Relaxed structures from a DFT study of a Ge dangling bond (backed by two Ge and one O) near the interface of Al2O3 on Ge(001)

They can include metastable forms and reference structures, such as a clean host or a free molecule. Learned potentials proposed many of the starting structures, and made any amorphous part.

A reaction's end (Al52Ge96H5O91, net moment 1 μB), relaxed in r2SCAN:
244
Lattice="11.3521 0 0 0 11.3521 0 0.9681 0.4424 29.8057" pbc="T T T"
O 8.535 8.705 0.085
Ge 4.931 10.69 0.192
Ge 4.362 4.244 0.521
Ge 7.514 1.391 0.684
Ge 2.01 1.999 0.656
Ge 10.573 4.911 0.772
Ge 1.076 6.564 0.834
Ge 7.42 7.449 0.855
Ge 9.869 9.689 0.891
Ge 3.36 0.313 1.945
Ge 5.956 2.898 1.901
Ge 5.72 8.803 1.909
Ge 0.235 3.063 1.985
Ge 3.065 5.752 2.005
Ge 8.82 5.871 2.129
Ge 0.227 8.475 2.12
Ge 8.778 0.056 2.221
Ge 1.757 10.124 3.26
Ge 10.274 1.538 3.441
Ge 7.329 4.378 3.368
Ge 4.49 7.239 3.365
Ge 4.635 1.597 3.539
Ge 1.743 4.31 3.501
Ge 7.288 9.966 3.5
Ge 10.174 7.223 3.655
Ge 0.362 0.121 4.818
Ge 8.784 2.961 4.808
Ge 5.93 5.815 4.802
Ge 3.09 8.666 4.782
Ge 5.988 0.111 4.913
Ge 3.158 2.952 4.935
Ge 0.308 5.75 4.906
Ge 8.751 8.657 4.975
Ge 1.733 1.517 6.311
Ge 7.405 1.547 6.294
Ge 4.554 4.419 6.294
Ge 10.206 4.352 6.273
Ge 1.697 7.244 6.265
Ge 7.338 7.19 6.306
Ge 4.516 10.048 6.255
Ge 10.235 10.099 6.274
Ge 8.832 0.149 7.713
Ge 0.274 2.946 7.688
Ge 5.968 2.973 7.692
Ge 3.125 5.832 7.69
Ge 8.799 5.779 7.688
Ge 0.266 8.641 7.686
Ge 5.93 8.643 7.687
Ge 3.141 11.447 7.711
Ge 4.558 1.535 9.12
Ge 10.234 1.554 9.139
Ge 1.698 4.388 9.098
Ge 7.402 4.366 9.108
Ge 4.531 7.238 9.111
Ge 10.202 7.21 9.121
Ge 1.696 10.047 9.093
Ge 7.378 10.06 9.1
Ge 3.085 2.926 10.518
Ge 8.801 2.955 10.543
Ge 5.983 5.815 10.468
Ge 11.644 5.802 10.546
Ge 3.093 8.636 10.506
Ge 8.778 8.635 10.535
Ge 11.67 11.481 10.507
Ge 6.004 11.5 10.55
Ge 4.556 4.383 11.82
Ge 4.505 10.069 11.879
Ge 10.224 10.101 11.886
Ge 1.681 1.511 12.01
Ge 7.433 1.55 12.018
Ge 10.246 4.336 11.954
Ge 7.343 7.202 11.957
Ge 1.694 7.261 11.974
Ge 5.93 3.032 13.305
Ge 3.17 5.767 13.252
Ge 8.821 5.769 13.322
Ge 5.864 8.658 13.303
Ge 11.619 8.755 13.351
Ge 3.137 11.424 13.395
Ge 8.946 11.499 13.416
Ge 11.547 2.854 13.459
Ge 1.799 4.302 14.635
Ge 7.35 10.077 14.603
Ge 4.651 1.482 14.722
Ge 10.19 7.292 14.678
Ge 7.449 4.311 14.771
Ge 4.47 7.195 14.75
Ge 1.639 10.143 14.915
Ge 10.124 1.608 15.147
Ge 11.76 5.867 15.826
Ge 6.45 0.484 15.977
Ge 6.259 6.047 15.978
Ge 8.56 8.562 16.019
Ge 3.108 2.781 16.092
Ge 2.774 8.348 16.147
Ge 7.942 2.459 16.359
Ge 0.568 0.425 16.561
O 7.467 7.225 16.671
O 1.488 7.05 16.822
H 11.036 5.178 16.997
O 1.769 1.896 17.081
O 6.375 3.127 17.369
O 9.112 9.481 17.373
H 5.939 11.509 17.368
O 3.578 9.11 17.465
O 3.58 3.539 17.636
O 5.774 5.837 17.709
O 8.706 2.315 18.049
O 11.711 10.987 18.082
O 6.479 9.141 18.186
Al 5.248 4.211 18.378
Al 6.606 7.332 18.529
Al 1.842 3.131 18.557
Al 0.991 6.746 18.58
Al 4.786 9.157 18.676
O 1.683 5.074 18.803
Al 7.048 2.401 18.965
O 11.412 3.043 18.973
Al 8.354 9.353 18.975
O 5.772 1.271 19.218
O 1.274 8.309 19.195
O 10.752 6.194 19.328
O 8.141 7.559 19.385
Al 11.699 9.764 19.375
Al 9.868 2.205 19.522
O 5.067 7.661 19.568
O 6.615 3.943 19.724
O 4.368 4.765 19.812
O 10.065 9.148 19.831
O 4.458 10.374 19.918
Al 11.202 4.563 20.024
O 7.711 10.64 20.028
O 2.494 2.995 20.211
Al 6.026 11.273 20.195
O 8.106 1.871 20.334
Al 2.711 4.91 20.319
Al 9.786 7.42 20.32
O 10.264 0.68 20.543
O 9.766 3.725 20.673
O 1.36 10.683 20.688
Al 5.621 4.416 21.118
O 2.96 6.561 21.07
Al 3.097 10.456 21.077
O 1.063 4.948 21.279
Al 4.529 7.482 21.255
Al 8.542 11.65 21.331
Al 11.622 0.429 21.638
Al 8.401 3.105 21.59
O 5.65 6.108 21.701
O 11.175 7.369 21.717
O 8.779 6.959 21.814
Al 2.721 2.38 21.858
Al 1.403 6.599 21.916
O 3.449 0.641 21.998
O 4.554 3.302 22.048
O 3.517 8.976 22.006
O 6.277 11.507 21.969
O 6.246 8.493 22.108
O 0.965 1.887 22.311
O 7.253 4.187 22.339
Al 7.075 6.959 22.279
O 8.819 1.654 22.559
O 8.503 10.321 22.663
Al 4.916 0.582 23.022
Al 10.045 7.093 23.048
Al 6.768 9.846 23.107
O 11.283 10.876 23.147
O 2.573 3.238 23.496
O 1.746 6.683 23.577
Al 4.293 3.46 23.793
Al 3.861 9.054 23.765
O 7.395 6.411 23.948
Al 9.768 10.23 23.943
O 5.121 10.37 23.853
Al 0.89 2.691 24.033
Al 7.111 4.566 24.095
O 10.401 5.78 24.222
O 10.01 8.447 24.172
O 4.853 1.824 24.266
Al 8.89 1.809 24.267
O 10.308 2.886 24.408
O 4.438 7.588 24.413
O 7.393 2.73 24.569
O 5.303 4.741 24.561
O 2.608 10.029 24.641
Al 1.057 10.904 24.553
Al 12.151 5.924 24.721
O 7.147 9.077 24.829
O 1.323 1.235 25.038
O 9.072 11.546 24.983
O 0.874 4.236 25.191
Al 9.96 4.394 25.375
Al 7.651 7.427 25.377
Al 4.887 6.325 25.469
O 11.258 10.043 25.594
O 8.175 4.693 25.658
Al 10.719 8.25 25.934
Al 5.235 1.399 25.958
O 12.033 6.996 26.122
O 6.63 11.675 26.117
Al 7.377 3.206 26.311
Al 6.454 9.928 26.273
O 3.736 0.616 26.432
O 9.056 7.608 26.411
Al 3.259 10.172 26.371
O 6.346 6.848 26.478
Al 2.118 1.469 26.718
O 2.774 3.132 26.734
Al 8.444 11.626 26.723
O 3.741 5.902 26.759
O 8.544 2.096 26.917
O 5.763 2.843 26.85
Al 0.885 3.859 26.975
O 10.432 4.041 27.043
O 2.762 8.544 26.974
O 4.899 9.623 26.957
O 1.718 11.01 27.24
Al 2.12 6.892 27.29
O 7.944 9.924 27.323
Al 11.3 10.533 27.447
O 11.948 2.174 27.48
O 10.027 11.71 27.577
Al 3.356 4.429 27.715
O 10.726 8.874 27.656
Al 10.16 2.243 27.775
O 1.696 5.149 27.884
Al 9.001 8.622 27.973
H 5.636 2.039 28.149
Al 6.403 6.788 28.291
Al 3.931 8.648 28.418
H 4.284 1.312 28.629
O 5.236 1.391 28.839
O 6.179 5.152 28.873
O 8.011 7.409 28.911
O 2.543 7.39 28.996
Al 2.141 11.062 29.017
O 2.578 1.394 29.089
O 5.266 7.784 29.055
H 10.964 5.038 29.213
O 11.799 10.723 29.316
O 9.642 2.58 29.435
O 3.855 3.844 29.438
O 3.431 10.036 29.377
O 7.52 0.543 29.712

A reaction's end (Al52Ge96H5O91, net moment 1 μB), relaxed in r2SCAN:
244
Lattice="11.3521 0 0 0 11.3521 0 0.9681 0.4424 29.8057" pbc="T T T"
O 8.538 8.691 0.082
Ge 5.613 10.746 0.401
Ge 2.058 1.913 0.537
Ge 4.399 4.178 0.469
Ge 7.722 1.447 0.553
Ge 10.611 4.87 0.7
Ge 1.098 6.526 0.791
Ge 7.494 7.364 0.806
Ge 9.887 9.666 0.87
H 5.626 0.345 1.633
Ge 5.997 2.836 1.824
Ge 0.297 3.035 1.917
Ge 3.073 5.697 1.948
Ge 5.835 8.734 1.873
Ge 3.132 0.268 2.099
Ge 8.855 5.787 2.098
Ge 0.218 8.426 2.09
Ge 8.814 0.057 2.189
Ge 7.293 4.359 3.328
Ge 4.416 7.263 3.296
Ge 1.6 10.091 3.349
Ge 10.278 1.569 3.409
Ge 4.583 1.619 3.504
Ge 1.722 4.32 3.48
Ge 7.289 10.009 3.479
Ge 10.143 7.206 3.625
Ge 5.903 5.85 4.739
Ge 8.76 2.973 4.783
Ge 3.043 8.675 4.78
Ge 0.266 0.146 4.87
Ge 5.944 0.134 4.882
Ge 3.121 2.972 4.927
Ge 0.279 5.753 4.89
Ge 8.72 8.658 4.943
Ge 4.495 10.054 6.236
Ge 1.708 1.524 6.309
Ge 7.378 1.554 6.269
Ge 4.53 4.45 6.26
Ge 10.182 4.352 6.259
Ge 1.668 7.238 6.259
Ge 7.311 7.193 6.279
Ge 10.169 10.096 6.295
Ge 8.775 0.155 7.72
Ge 5.946 2.995 7.661
Ge 11.599 2.951 7.685
Ge 3.1 5.837 7.684
Ge 8.774 5.785 7.67
Ge 5.906 8.646 7.67
Ge 11.59 8.646 7.678
Ge 3.12 11.452 7.7
Ge 4.535 1.552 9.101
Ge 10.202 1.558 9.13
Ge 1.672 4.393 9.094
Ge 7.378 4.375 9.094
Ge 4.505 7.247 9.102
Ge 10.174 7.216 9.113
Ge 1.67 10.055 9.084
Ge 7.336 10.064 9.105
Ge 5.969 0.162 10.547
Ge 3.062 2.933 10.51
Ge 8.775 2.966 10.536
Ge 5.96 5.824 10.46
Ge 11.618 5.811 10.541
Ge 3.067 8.646 10.5
Ge 8.752 8.643 10.531
Ge 11.643 11.489 10.5
Ge 4.535 4.392 11.814
Ge 4.475 10.081 11.877
Ge 10.199 10.11 11.885
Ge 1.657 1.519 12.004
Ge 7.409 1.56 12.013
Ge 10.223 4.345 11.951
Ge 7.32 7.209 11.954
Ge 1.671 7.27 11.969
Ge 3.15 5.777 13.248
Ge 5.91 3.043 13.303
Ge 8.8 5.779 13.323
Ge 5.841 8.669 13.299
Ge 11.599 8.765 13.35
Ge 3.112 11.433 13.395
Ge 8.923 11.513 13.416
Ge 11.527 2.864 13.457
Ge 1.782 4.311 14.634
Ge 7.327 10.088 14.602
Ge 4.632 1.491 14.72
Ge 4.45 7.204 14.748
Ge 10.17 7.303 14.68
Ge 7.43 4.318 14.772
Ge 1.618 10.152 14.918
Ge 10.103 1.623 15.153
Ge 11.744 5.878 15.826
Ge 6.427 0.491 15.983
Ge 6.241 6.056 15.98
Ge 8.539 8.577 16.022
Ge 3.095 2.793 16.095
Ge 2.759 8.359 16.15
Ge 7.913 2.47 16.377
Ge 0.553 0.439 16.566
O 7.45 7.235 16.665
O 1.475 7.057 16.819
H 11.023 5.187 16.995
O 1.758 1.908 17.08
O 6.37 3.133 17.374
O 9.091 9.505 17.367
H 5.911 11.528 17.376
O 3.574 9.122 17.46
O 3.576 3.547 17.636
O 5.76 5.846 17.71
O 8.696 2.317 18.059
O 11.707 10.994 18.083
O 6.471 9.154 18.183
Al 5.242 4.221 18.392
Al 6.593 7.346 18.533
Al 1.834 3.143 18.564
Al 0.985 6.751 18.583
Al 4.779 9.176 18.68
O 1.683 5.082 18.802
Al 7.046 2.41 18.986
O 11.405 3.053 18.975
Al 8.343 9.371 18.979
O 5.773 1.277 19.222
O 1.269 8.317 19.189
O 10.743 6.198 19.32
O 8.134 7.573 19.375
Al 11.695 9.772 19.38
Al 9.862 2.211 19.535
O 5.057 7.676 19.566
O 6.609 3.959 19.719
O 4.362 4.762 19.828
O 10.057 9.158 19.819
O 4.452 10.393 19.918
Al 11.194 4.572 20.031
O 7.7 10.65 20.046
O 2.492 3.003 20.214
Al 6.018 11.29 20.221
Al 2.704 4.919 20.328
Al 9.778 7.429 20.313
O 8.101 1.885 20.358
O 10.252 0.686 20.545
O 9.77 3.728 20.685
O 1.356 10.69 20.691
Al 5.628 4.413 21.133
O 2.957 6.569 21.071
Al 3.095 10.469 21.083
O 1.056 4.969 21.278
Al 4.527 7.487 21.256
Al 8.535 11.656 21.358
Al 11.608 0.434 21.643
Al 8.417 3.107 21.621
O 5.655 6.116 21.689
O 11.162 7.385 21.698
O 8.774 6.961 21.802
Al 2.734 2.371 21.854
Al 1.394 6.627 21.906
O 3.453 0.64 22.017
O 3.515 8.98 21.989
O 6.268 11.523 21.994
O 4.596 3.264 22.057
O 6.25 8.508 22.107
O 0.963 1.893 22.295
O 7.27 4.203 22.341
Al 7.073 6.97 22.273
O 8.822 1.658 22.587
O 8.497 10.335 22.688
Al 10.038 7.102 23.038
Al 4.912 0.598 23.072
Al 6.763 9.86 23.117
O 11.253 10.882 23.142
O 2.591 3.234 23.466
O 1.71 6.747 23.569
Al 3.858 9.05 23.744
Al 4.309 3.437 23.807
O 7.395 6.435 23.944
O 5.111 10.366 23.863
Al 0.905 2.689 24.015
Al 9.746 10.25 23.998
Al 7.119 4.575 24.098
O 10.396 5.78 24.209
O 9.988 8.443 24.17
O 4.843 1.816 24.337
Al 8.871 1.816 24.304
O 10.301 2.891 24.433
O 4.448 7.576 24.355
O 5.315 4.758 24.511
Al 1.048 10.888 24.526
O 7.384 2.754 24.595
O 2.587 9.995 24.617
Al 12.147 5.924 24.697
O 7.147 9.123 24.845
O 1.337 1.212 24.993
O 9.014 11.563 25.04
O 0.926 4.239 25.132
Al 9.937 4.411 25.374
Al 4.924 6.33 25.414
Al 7.652 7.466 25.36
O 11.218 10.041 25.556
O 8.164 4.72 25.671
Al 10.728 8.226 25.923
Al 5.178 1.469 26.099
O 12.034 6.949 26.138
O 6.596 0.396 26.225
Al 7.31 3.252 26.344
Al 6.441 9.987 26.287
Al 3.251 10.125 26.338
O 3.723 0.552 26.441
O 9.056 7.609 26.399
O 6.354 6.872 26.457
O 2.829 3.074 26.594
Al 2.136 1.431 26.673
O 3.815 5.862 26.71
O 5.647 3.014 26.833
Al 8.392 11.706 26.843
Al 0.975 3.856 26.905
O 2.772 8.478 26.927
O 4.889 9.571 26.923
O 8.531 2.193 26.971
O 10.509 4.091 27.011
O 1.683 10.963 27.189
Al 2.18 6.801 27.259
O 11.99 2.184 27.391
O 7.927 9.937 27.352
Al 11.265 10.549 27.394
O 10.055 0.428 27.531
Al 3.563 4.292 27.573
O 10.715 8.888 27.635
Al 10.221 2.308 27.703
O 1.852 5.055 27.859
Al 8.992 8.625 27.933
Al 6.401 6.806 28.26
Al 3.931 8.604 28.366
O 6.191 5.172 28.845
O 8.03 7.392 28.88
O 2.514 1.364 29.018
O 2.57 7.35 28.961
Al 2.1 11.04 28.951
H 11.002 5.087 29.123
O 5.294 7.817 29.059
O 5.306 11.623 29.108
H 4.547 10.971 29.172
O 7.923 0.62 29.307
O 3.361 9.977 29.325
O 11.767 10.721 29.287
O 9.89 2.689 29.415
O 3.973 3.701 29.373
